Relaxed structures from a DFT study of atomic Si adsorbed on Mo(110) precovered with 10.7 Si per nm²

They can include metastable forms and reference structures, such as a clean host or a free molecule. Learned potentials proposed many of the starting structures, and made any amorphous part.

A slab (Mo64Si13), relaxed in rev-vdW-DF2 with the first 32 atoms held:
77
Lattice="10.9074 0 0 -3.6358 10.2836 0 0 0 22.5" pbc="T T F"
Mo 0 0 6
Mo 2.727 0 6
Mo 5.454 0 6
Mo 8.181 0 6
Mo -0.909 2.571 6
Mo 1.818 2.571 6
Mo 4.545 2.571 6
Mo 7.272 2.571 6
Mo -1.818 5.142 6
Mo 0.909 5.142 6
Mo 3.636 5.142 6
Mo 6.363 5.142 6
Mo -2.727 7.713 6
Mo 0 7.713 6
Mo 2.727 7.713 6
Mo 5.454 7.713 6
Mo 0.909 1.285 8.226
Mo 3.636 1.285 8.226
Mo 6.363 1.285 8.226
Mo 9.089 1.285 8.226
Mo 0 3.856 8.226
Mo 2.727 3.856 8.226
Mo 5.454 3.856 8.226
Mo 8.181 3.856 8.226
Mo -0.909 6.427 8.226
Mo 1.818 6.427 8.226
Mo 4.545 6.427 8.226
Mo 7.272 6.427 8.226
Mo -1.818 8.998 8.226
Mo 0.909 8.998 8.226
Mo 3.636 8.998 8.226
Mo 6.363 8.998 8.226
Mo 2.734 0.008 10.428
Mo 8.178 0.002 10.437
Mo 1.814 2.583 10.45
Mo 4.547 2.562 10.438
Mo 9.995 2.573 10.437
Mo 6.371 5.143 10.438
Mo 0.911 5.15 10.438
Mo 2.72 7.708 10.438
Mo 8.175 7.704 10.428
Mo 7.275 2.568 10.462
Mo -1.807 5.142 10.489
Mo 3.639 5.14 10.487
Mo -0.004 7.715 10.462
Mo 5.44 7.713 10.45
Mo -3.627 10.277 10.463
Mo 1.822 10.273 10.489
Mo 3.601 1.326 12.615
Mo 9.099 1.279 12.605
Mo 0.036 3.83 12.6
Mo 5.496 3.827 12.57
Mo 7.222 6.447 12.615
Mo 1.765 6.464 12.627
Mo -1.77 8.964 12.579
Mo 3.673 8.973 12.601
Mo 0.921 1.281 12.716
Mo 2.722 3.875 12.735
Mo -0.925 6.43 12.739
Mo 4.526 6.425 12.735
Mo 0.901 9.012 12.739
Mo 6.371 8.988 12.716
Mo 6.377 1.286 12.771
Mo 8.185 3.843 12.771
Si 2.549 0.007 14.593
Si -0.684 2.58 14.636
Si 4.43 2.823 14.621
Si 0.687 5.173 14.637
Si 6.088 5.166 14.621
Si 2.623 7.909 14.637
Si 8.114 7.878 14.593
Si 4.613 10.069 14.637
Si 10.811 0.069 14.836
Si 3.113 5.51 14.84
Si 4.904 0.411 14.868
Si 7.836 2.172 14.9
Si 8.52 5.523 14.868

A slab (Mo64Si13), relaxed in rev-vdW-DF2 with the first 32 atoms held:
77
Lattice="10.9074 0 0 -3.6358 10.2836 0 0 0 22.5" pbc="T T F"
Mo 0 0 6
Mo 2.727 0 6
Mo 5.454 0 6
Mo 8.181 0 6
Mo -0.909 2.571 6
Mo 1.818 2.571 6
Mo 4.545 2.571 6
Mo 7.272 2.571 6
Mo -1.818 5.142 6
Mo 0.909 5.142 6
Mo 3.636 5.142 6
Mo 6.363 5.142 6
Mo -2.727 7.713 6
Mo 0 7.713 6
Mo 2.727 7.713 6
Mo 5.454 7.713 6
Mo 0.909 1.285 8.226
Mo 3.636 1.285 8.226
Mo 6.363 1.285 8.226
Mo 9.089 1.285 8.226
Mo 0 3.856 8.226
Mo 2.727 3.856 8.226
Mo 5.454 3.856 8.226
Mo 8.181 3.856 8.226
Mo -0.909 6.427 8.226
Mo 1.818 6.427 8.226
Mo 4.545 6.427 8.226
Mo 7.272 6.427 8.226
Mo -1.818 8.998 8.226
Mo 0.909 8.998 8.226
Mo 3.636 8.998 8.226
Mo 6.363 8.998 8.226
Mo 8.19 0.003 10.437
Mo 4.536 2.562 10.41
Mo 7.282 2.563 10.422
Mo 9.999 2.561 10.437
Mo 0.901 5.149 10.439
Mo 6.368 5.153 10.41
Mo 2.718 7.717 10.439
Mo 2.738 0.002 10.46
Mo 5.463 0 10.481
Mo 1.814 2.569 10.461
Mo -1.815 5.133 10.481
Mo 3.628 5.147 10.467
Mo -0.009 7.719 10.479
Mo 5.455 7.717 10.461
Mo 8.183 7.702 10.46
Mo -3.628 10.278 10.5
Mo 5.491 3.83 12.493
Mo 3.622 1.342 12.626
Mo 9.049 1.314 12.622
Mo 0.053 3.815 12.58
Mo 1.809 6.433 12.606
Mo 7.213 6.421 12.626
Mo -1.806 8.989 12.629
Mo 3.692 8.962 12.58
Mo 6.363 1.301 12.692
Mo 2.734 3.868 12.734
Mo 8.166 3.85 12.692
Mo 4.536 6.417 12.734
Mo 0.915 1.27 12.763
Mo -0.919 6.425 12.79
Mo 0.908 9.008 12.79
Mo 6.379 8.997 12.763
Si 7.903 0.037 14.619
Si 9.87 2.82 14.62
Si 4.514 2.883 14.606
Si 0.701 5.135 14.611
Si 6.058 5.067 14.605
Si 2.663 7.911 14.611
Si 2.63 0.143 14.651
Si 8.013 7.756 14.651
Si 10.314 0.419 14.856
Si 5.104 0.526 14.855
Si 8.477 5.295 14.855
Si 3.079 5.536 14.866
Si -0.47 8.045 14.894

A slab (Mo64Si13), relaxed in rev-vdW-DF2 with the first 32 atoms held:
77
Lattice="10.9074 0 0 -3.6358 10.2836 0 0 0 22.5" pbc="T T F"
Mo 0 0 6
Mo 2.727 0 6
Mo 5.454 0 6
Mo 8.181 0 6
Mo -0.909 2.571 6
Mo 1.818 2.571 6
Mo 4.545 2.571 6
Mo 7.272 2.571 6
Mo -1.818 5.142 6
Mo 0.909 5.142 6
Mo 3.636 5.142 6
Mo 6.363 5.142 6
Mo -2.727 7.713 6
Mo 0 7.713 6
Mo 2.727 7.713 6
Mo 5.454 7.713 6
Mo 0.909 1.285 8.226
Mo 3.636 1.285 8.226
Mo 6.363 1.285 8.226
Mo 9.089 1.285 8.226
Mo 0 3.856 8.226
Mo 2.727 3.856 8.226
Mo 5.454 3.856 8.226
Mo 8.181 3.856 8.226
Mo -0.909 6.427 8.226
Mo 1.818 6.427 8.226
Mo 4.545 6.427 8.226
Mo 7.272 6.427 8.226
Mo -1.818 8.998 8.226
Mo 0.909 8.998 8.226
Mo 3.636 8.998 8.226
Mo 6.363 8.998 8.226
Mo 2.735 0.008 10.433
Mo 1.829 2.563 10.42
Mo 4.54 2.56 10.433
Mo 9.993 2.563 10.406
Mo 0.915 5.149 10.406
Mo 6.362 5.153 10.431
Mo 8.17 7.71 10.431
Mo 7.268 2.564 10.459
Mo 3.643 5.141 10.485
Mo 9.079 5.149 10.476
Mo 0.006 7.719 10.459
Mo 2.732 7.709 10.462
Mo 5.44 7.723 10.484
Mo -3.633 10.277 10.485
Mo 1.834 10.273 10.506
Mo 4.55 10.28 10.462
Mo 0.043 3.826 12.498
Mo 3.596 1.314 12.618
Mo 9.075 1.368 12.601
Mo 5.529 3.8 12.554
Mo 1.735 6.413 12.601
Mo 7.229 6.458 12.619
Mo -1.74 8.946 12.553
Mo 0.912 1.288 12.713
Mo 2.725 3.853 12.713
Mo 8.191 3.877 12.74
Mo -0.925 6.41 12.741
Mo 3.675 8.971 12.688
Mo 6.358 1.276 12.766
Mo 4.535 6.409 12.793
Mo 0.916 9.006 12.767
Mo 6.376 9.014 12.793
Si 8.316 0.09 14.555
Si -0.896 2.845 14.617
Si 4.429 2.971 14.639
Si 0.655 5.038 14.617
Si 6.174 5.126 14.6
Si 2.687 7.556 14.555
Si -2.774 7.896 14.6
Si -1.325 10.259 14.638
Si 8.579 5.503 14.85
Si 10.647 0.495 14.896
Si 4.549 0.64 14.912
Si 3.082 5.222 14.896
Si 2.752 9.623 15.568

A slab (Mo64Si13), relaxed in rev-vdW-DF2 with the first 32 atoms held:
77
Lattice="10.9074 0 0 -3.6358 10.2836 0 0 0 22.5" pbc="T T F"
Mo 0 0 6
Mo 2.727 0 6
Mo 5.454 0 6
Mo 8.181 0 6
Mo -0.909 2.571 6
Mo 1.818 2.571 6
Mo 4.545 2.571 6
Mo 7.272 2.571 6
Mo -1.818 5.142 6
Mo 0.909 5.142 6
Mo 3.636 5.142 6
Mo 6.363 5.142 6
Mo -2.727 7.713 6
Mo 0 7.713 6
Mo 2.727 7.713 6
Mo 5.454 7.713 6
Mo 0.909 1.285 8.226
Mo 3.636 1.285 8.226
Mo 6.363 1.285 8.226
Mo 9.089 1.285 8.226
Mo 0 3.856 8.226
Mo 2.727 3.856 8.226
Mo 5.454 3.856 8.226
Mo 8.181 3.856 8.226
Mo -0.909 6.427 8.226
Mo 1.818 6.427 8.226
Mo 4.545 6.427 8.226
Mo 7.272 6.427 8.226
Mo -1.818 8.998 8.226
Mo 0.909 8.998 8.226
Mo 3.636 8.998 8.226
Mo 6.363 8.998 8.226
Mo 2.726 0.011 10.431
Mo 8.187 0.007 10.406
Mo 4.534 2.568 10.431
Mo 6.371 5.15 10.433
Mo 2.722 7.705 10.406
Mo 5.464 7.705 10.42
Mo 8.176 7.702 10.433
Mo 0.007 0 10.485
Mo 5.443 0.007 10.476
Mo -0.904 2.567 10.462
Mo 1.804 2.581 10.483
Mo 7.277 2.577 10.46
Mo -1.802 5.131 10.506
Mo 0.914 5.138 10.462
Mo 3.639 5.135 10.485
Mo -0.004 7.706 10.459
Mo 3.678 8.968 12.498
Mo 3.593 1.316 12.619
Mo 9.006 1.272 12.601
Mo 5.532 3.804 12.554
Mo 1.803 6.511 12.601
Mo 7.231 6.456 12.62
Mo -1.742 8.941 12.553
Mo 6.346 1.269 12.741
Mo 0.038 3.829 12.687
Mo 4.547 6.431 12.712
Mo 0.919 9.019 12.741
Mo 6.361 8.995 12.712
Mo 0.898 1.268 12.793
Mo 2.74 3.872 12.793
Mo 8.188 3.864 12.767
Mo -0.914 6.417 12.767
Si 9.959 2.413 14.555
Si 4.496 2.754 14.601
Si 5.943 5.119 14.638
Si 1.044 5.233 14.555
Si 2.738 7.988 14.617
Si -2.844 8.118 14.638
Si 4.289 10.181 14.616
Si -1.098 10.268 14.6
Si 4.942 0.362 14.85
Si 10.351 0.079 14.898
Si 3.376 5.639 14.897
Si 8.176 5.79 14.921
Si -0.889 4.484 15.552

A slab (Mo64Si13), relaxed in rev-vdW-DF2 with the first 32 atoms held:
77
Lattice="10.9074 0 0 -3.6358 10.2836 0 0 0 22.5" pbc="T T F"
Mo 0 0 6
Mo 2.727 0 6
Mo 5.454 0 6
Mo 8.181 0 6
Mo -0.909 2.571 6
Mo 1.818 2.571 6
Mo 4.545 2.571 6
Mo 7.272 2.571 6
Mo -1.818 5.142 6
Mo 0.909 5.142 6
Mo 3.636 5.142 6
Mo 6.363 5.142 6
Mo -2.727 7.713 6
Mo 0 7.713 6
Mo 2.727 7.713 6
Mo 5.454 7.713 6
Mo 0.909 1.285 8.226
Mo 3.636 1.285 8.226
Mo 6.363 1.285 8.226
Mo 9.089 1.285 8.226
Mo 0 3.856 8.226
Mo 2.727 3.856 8.226
Mo 5.454 3.856 8.226
Mo 8.181 3.856 8.226
Mo -0.909 6.427 8.226
Mo 1.818 6.427 8.226
Mo 4.545 6.427 8.226
Mo 7.272 6.427 8.226
Mo -1.818 8.998 8.226
Mo 0.909 8.998 8.226
Mo 3.636 8.998 8.226
Mo 6.363 8.998 8.226
Mo 2.732 0.01 10.431
Mo 4.532 2.57 10.43
Mo 9.986 2.554 10.45
Mo 0.902 5.145 10.439
Mo 6.359 5.143 10.434
Mo -2.721 7.705 10.425
Mo 2.734 7.712 10.448
Mo 4.553 10.278 10.441
Mo 0.023 0.002 10.47
Mo 5.457 0.002 10.492
Mo 1.81 2.582 10.455
Mo 7.257 2.566 10.45
Mo -1.803 5.129 10.475
Mo 3.637 5.138 10.491
Mo 0.004 7.723 10.45
Mo 5.453 7.714 10.458
Mo 3.571 1.322 12.623
Mo 9.017 1.257 12.611
Mo 0.03 3.82 12.629
Mo 5.482 3.833 12.588
Mo 7.276 6.414 12.593
Mo 1.792 6.48 12.622
Mo -1.765 8.968 12.586
Mo 3.658 9.034 12.618
Mo 0.901 1.292 12.718
Mo 6.338 1.294 12.714
Mo 8.179 3.835 12.724
Mo 2.704 3.87 12.73
Mo -0.902 6.412 12.739
Mo 0.915 9.005 12.732
Mo 6.399 8.957 12.717
Mo 4.555 6.441 12.766
Si 2.49 0.009 14.644
Si 9.836 2.582 14.584
Si 4.434 2.791 14.629
Si 6.495 4.81 14.65
Si 0.857 5.134 14.595
Si -2.408 7.695 14.626
Si 2.628 7.885 14.65
Si 10.58 0.292 14.818
Si 4.934 0.36 14.798
Si -1.631 4.991 14.86
Si 3.222 5.469 14.855
Si 6.201 7.165 14.919
Si 4.888 9.195 14.904
